Relaxed surfaces of ZrMn4Ga4Al4 (I4/mmm)

Miller indices refer to the conventional cell with roughly a = 8.6 Å, c = 5.2 Å. A slab's termination, or an adsorbate's site, needn't be the most stable one. Unless it was free, the lattice is the bulk crystal's, which may come from another functional.

A (100) slab (12 Al, 12 Ga, 12 Mn and 3 Zr atoms, net moment 34.1 μB), relaxed in r2SCAN with the first 13 atoms held:
39
Lattice="5.2365 0 0 0 8.6242 0 0 0 26.5014" pbc="T T F"
Ga 2.618 1.435 11.812
Al 0 2.396 11.812
Zr 2.618 4.312 11.812
Al 0 6.228 11.812
Ga 2.618 7.189 11.812
Ga 0 0 13.247
Al 0 4.312 13.728
Mn 1.309 2.156 13.968
Mn 3.927 2.156 13.968
Mn 1.309 6.468 13.968
Mn 3.927 6.468 13.968
Al 2.618 0 14.208
Ga 2.618 4.312 14.689
Al 2.618 1.555 7.422
Ga 0 3.004 7.434
Ga 0 5.621 7.434
Al 2.618 7.07 7.422
Zr 0 0 7.768
Ga 2.618 4.312 8.915
Al 2.618 0 9.541
Mn 1.3 2.154 9.603
Mn 3.936 2.154 9.603
Mn 1.3 6.471 9.603
Mn 3.936 6.471 9.603
Al 0 4.312 9.907
Ga 0 0 10.506
Zr 0 0 16.03
Al 2.618 1.944 16.144
Ga 0 2.901 16.111
Ga 0 5.723 16.111
Al 2.618 6.681 16.144
Al 2.618 0 17.995
Mn 1.286 2.103 18.373
Mn 3.951 2.103 18.373
Ga 2.618 4.312 18.406
Mn 1.286 6.521 18.373
Mn 3.951 6.521 18.373
Al 0 4.312 18.467
Ga 0 0 19.015

A (101) slab (12 Al, 12 Ga, 12 Mn and 3 Zr atoms, net moment 36.8 μB), relaxed in r2SCAN with the first 13 atoms held:
39
Lattice="6.6365 0 0 1.0329 6.5557 0 0 0 27.1844" pbc="T T F"
Ga 2.701 0.421 11.976
Mn 5.087 1.512 11.976
Ga 0.837 2.603 11.976
Mn 2.285 4.79 11.976
Zr 5.604 4.79 11.976
Al 3.326 2.843 13.22
Ga 7.473 6.388 13.469
Mn 4.054 0.629 14.214
Al 5.816 2.45 14.214
Mn 1.252 3.907 14.214
Al 3.326 5.363 14.214
Ga 1.668 1.426 14.959
Al 5.816 4.971 15.208
Mn 3.279 0.127 7.273
Mn 0.636 3.22 7.273
Ga 4.802 2.28 7.377
Ga 2.999 4.389 7.377
Zr 7.663 6.55 7.767
Al 5.455 4.663 8.577
Ga 1.925 1.645 8.936
Al 4.401 0.606 9.666
Mn 6.174 2.419 9.735
Al 1.284 4.253 9.666
Mn 3.351 5.723 9.735
Ga 3.779 3.23 10.382
Al 0.225 0.192 10.735
Zr 3.541 3.027 16.392
Ga 5.439 0.838 16.455
Mn 6.865 3.04 16.457
Ga 1.674 5.243 16.455
Mn 4.072 6.308 16.457
Al 1.437 1.229 17.812
Ga 5.344 4.568 18.052
Mn 5.837 2.172 18.741
Mn 3.054 5.428 18.741
Al 3.885 0.629 18.759
Al 1.226 3.74 18.759
Ga 7.342 6.275 19.076
Al 3.627 3.1 19.541

A (111) slab (24 Al, 24 Ga, 24 Mn and 6 Zr atoms, net moment 72.9 μB), relaxed in r2SCAN with the first 29 atoms held:
78
Lattice="10.0895 0 0 -2.7177 9.7166 0 0 0 26.2574" pbc="T T F"
Ga 2.327 3.335 10.812
Ga 4.786 6.577 10.812
Zr 7.372 2.062 11.473
Ga 2.327 0.788 12.134
Ga 7.239 7.263 12.134
Al 0.968 5.22 12.355
Al 2.606 7.378 12.355
Mn 4.849 0.148 12.466
Mn 9.894 0.148 12.466
Mn 3.491 5.007 12.466
Mn 8.535 5.007 12.466
Al 4.375 2.635 12.577
Al 6.013 4.793 12.577
Ga -0.258 2.75 12.798
Ga 4.654 9.225 12.798
Zr -0.391 7.951 13.459
Ga 2.195 3.436 14.12
Ga 4.654 6.678 14.12
Al 6.013 1.392 14.342
Al 7.651 3.551 14.342
Mn 3.491 1.179 14.452
Mn 8.535 1.179 14.452
Mn 2.132 6.037 14.452
Mn 7.176 6.037 14.452
Al 0.968 0.966 14.563
Al 6.702 8.524 14.563
Ga -0.391 5.397 14.785
Ga 2.069 8.639 14.785
Zr 4.654 4.124 15.446
Zr -2.704 9.706 7.907
Ga -0.155 5.203 8.178
Ga 2.319 8.464 8.178
Mn -0.182 7.793 8.259
Mn 1.184 2.926 8.364
Mn 6.234 2.925 8.428
Al 3.658 3.193 8.352
Al 5.283 5.333 8.352
Mn 4.873 7.788 8.364
Al 7.211 0.544 8.5
Ga 2.669 0.646 8.502
Al 8.791 2.625 8.5
Ga 7.469 6.972 8.502
Zr 2.336 5.882 9.578
Ga 4.903 1.326 10.055
Ga 7.415 4.638 10.055
Al 0.293 1.501 10.37
Mn -1.586 8.858 10.366
Al 6.005 9.03 10.37
Mn 4.888 3.946 10.521
Mn -0.202 3.961 10.497
Mn 3.502 8.844 10.497
Al -0.669 6.477 10.55
Al 0.954 8.616 10.55
Ga -0.409 2.872 16.122
Ga 4.495 9.337 16.122
Al -1.734 7.29 16.332
Al -0.116 9.423 16.332
Mn 2.13 2.212 16.418
Mn 7.169 2.216 16.423
Mn 5.815 7.069 16.418
Mn 0.788 7.057 16.518
Al 1.65 4.686 16.576
Al 3.303 6.865 16.576
Ga 4.638 1.566 16.829
Ga 7.113 4.828 16.829
Zr 9.71 0.288 17.338
Ga -0.539 5.495 18.126
Ga 1.935 8.756 18.126
Al 3.339 3.461 18.328
Al 4.938 5.569 18.328
Al 6.705 0.824 18.597
Al 8.385 3.038 18.597
Mn 0.776 3.153 18.563
Mn 5.845 3.22 18.552
Mn 4.545 8.12 18.563
Mn -0.653 8.15 18.583
Ga 2.169 0.963 18.775
Ga 7.028 7.369 18.775

A (110) slab (16 Al, 16 Ga, 16 Mn and 4 Zr atoms, net moment 47.9 μB), relaxed in r2SCAN:
52
Lattice="5.2365 0 0 0 12.1965 0 0 0 27.1965" pbc="T T F"
Mn 1.285 0 7.403
Mn 3.952 0 7.403
Ga 0 2.035 8.483
Ga 0 10.161 8.483
Ga 2.618 4.003 8.626
Ga 2.618 8.193 8.626
Al 2.618 1.336 9.175
Al 0 4.796 9.167
Al 0 7.4 9.167
Al 2.618 10.86 9.175
Mn 1.291 3.026 10.534
Mn 3.945 3.026 10.534
Mn 1.291 9.17 10.534
Mn 3.945 9.17 10.534
Zr 2.618 6.098 10.557
Zr 0 0 10.68
Al 2.618 1.344 11.897
Al 0 4.744 11.873
Al 0 7.453 11.873
Al 2.618 10.853 11.897
Ga 0 2.058 12.622
Ga 2.618 4.062 12.558
Ga 2.618 8.135 12.558
Ga 0 10.139 12.622
Mn 1.307 0 13.618
Mn 3.93 0 13.618
Mn 1.307 6.098 13.578
Mn 3.93 6.098 13.578
Ga 2.618 2.036 14.638
Ga 0 4.041 14.574
Ga 0 8.156 14.574
Ga 2.618 10.16 14.638
Al 0 1.354 15.324
Al 2.618 4.755 15.299
Al 2.618 7.442 15.299
Al 0 10.842 15.324
Zr 0 6.098 16.516
Zr 2.618 0 16.64
Mn 1.291 3.072 16.663
Mn 3.945 3.072 16.663
Mn 1.291 9.124 16.663
Mn 3.945 9.124 16.663
Al 0 1.302 18.03
Al 2.618 4.762 18.022
Al 2.618 7.435 18.022
Al 0 10.895 18.03
Ga 2.618 2.095 18.57
Ga 2.618 10.102 18.57
Ga 0 4.063 18.714
Ga 0 8.133 18.714
Mn 1.285 6.098 19.793
Mn 3.952 6.098 19.793

A (100) slab (24 Al, 24 Ga, 24 Mn and 6 Zr atoms, net moment 68.3 μB), relaxed in r2SCAN:
78
Lattice="5.2365 0 0 0 17.2484 0 0 0 27.9363" pbc="T T F"
Al 2.618 1.472 7.486
Ga 0 2.708 7.546
Al 2.618 15.683 7.52
Ga 0 14.467 7.6
Zr 0 17.211 7.825
Ga 2.618 4.19 8.81
Ga 2.618 13.038 8.851
Ga 0 8.619 9.322
Mn 1.327 6.372 9.443
Mn 3.909 6.372 9.443
Al 2.618 8.627 9.46
Mn 1.326 10.868 9.512
Mn 3.911 10.868 9.512
Al 2.618 17.231 9.648
Mn 1.317 2.112 9.676
Mn 3.919 2.112 9.676
Mn 1.315 15.111 9.73
Mn 3.921 15.111 9.73
Al 0 4.245 9.849
Al 0 12.988 9.922
Ga 0 17.24 10.581
Al 0 6.259 11.691
Ga 2.618 7.21 11.741
Al 0 2.41 11.82
Zr 2.618 4.286 11.789
Ga 2.618 10.052 11.803
Al 0 11.008 11.77
Zr 2.618 12.948 11.822
Ga 2.618 1.444 11.878
Al 0 14.835 11.89
Ga 2.618 15.771 11.936
Ga 0 8.643 13.252
Ga 0 17.229 13.308
Al 0 4.336 13.654
Al 0 12.915 13.717
Mn 1.312 6.501 13.866
Mn 3.925 6.501 13.866
Mn 1.309 2.156 13.968
Mn 3.927 2.156 13.968
Mn 1.309 10.78 13.968
Mn 3.927 10.78 13.968
Mn 1.307 15.06 14.071
Mn 3.93 15.06 14.071
Al 2.618 8.645 14.219
Al 2.618 17.225 14.282
Ga 2.618 4.332 14.629
Ga 2.618 12.917 14.684
Ga 0 5.789 16.001
Al 2.618 6.726 16.046
Zr 0 0.026 16.147
Al 2.618 1.903 16.117
Ga 0 2.869 16.058
Zr 0 8.613 16.114
Ga 0 11.508 16.133
Al 2.618 10.552 16.166
Ga 0 14.351 16.195
Al 2.618 15.301 16.245
Ga 2.618 4.32 17.356
Al 2.618 8.573 18.014
Al 2.618 0.067 18.087
Mn 1.303 6.45 18.206
Mn 3.934 6.45 18.206
Mn 1.301 2.2 18.26
Mn 3.936 2.2 18.26
Al 0 4.33 18.289
Mn 1.293 10.692 18.424
Mn 3.944 10.692 18.424
Al 0 12.934 18.476
Mn 1.291 15.188 18.493
Mn 3.945 15.188 18.493
Ga 2.618 12.941 18.614
Ga 0 0.122 19.126
Ga 0 8.522 19.085
Zr 2.618 4.349 20.111
Ga 2.618 7.094 20.337
Ga 2.618 1.604 20.39
Al 0 5.877 20.416
Al 0 2.84 20.45
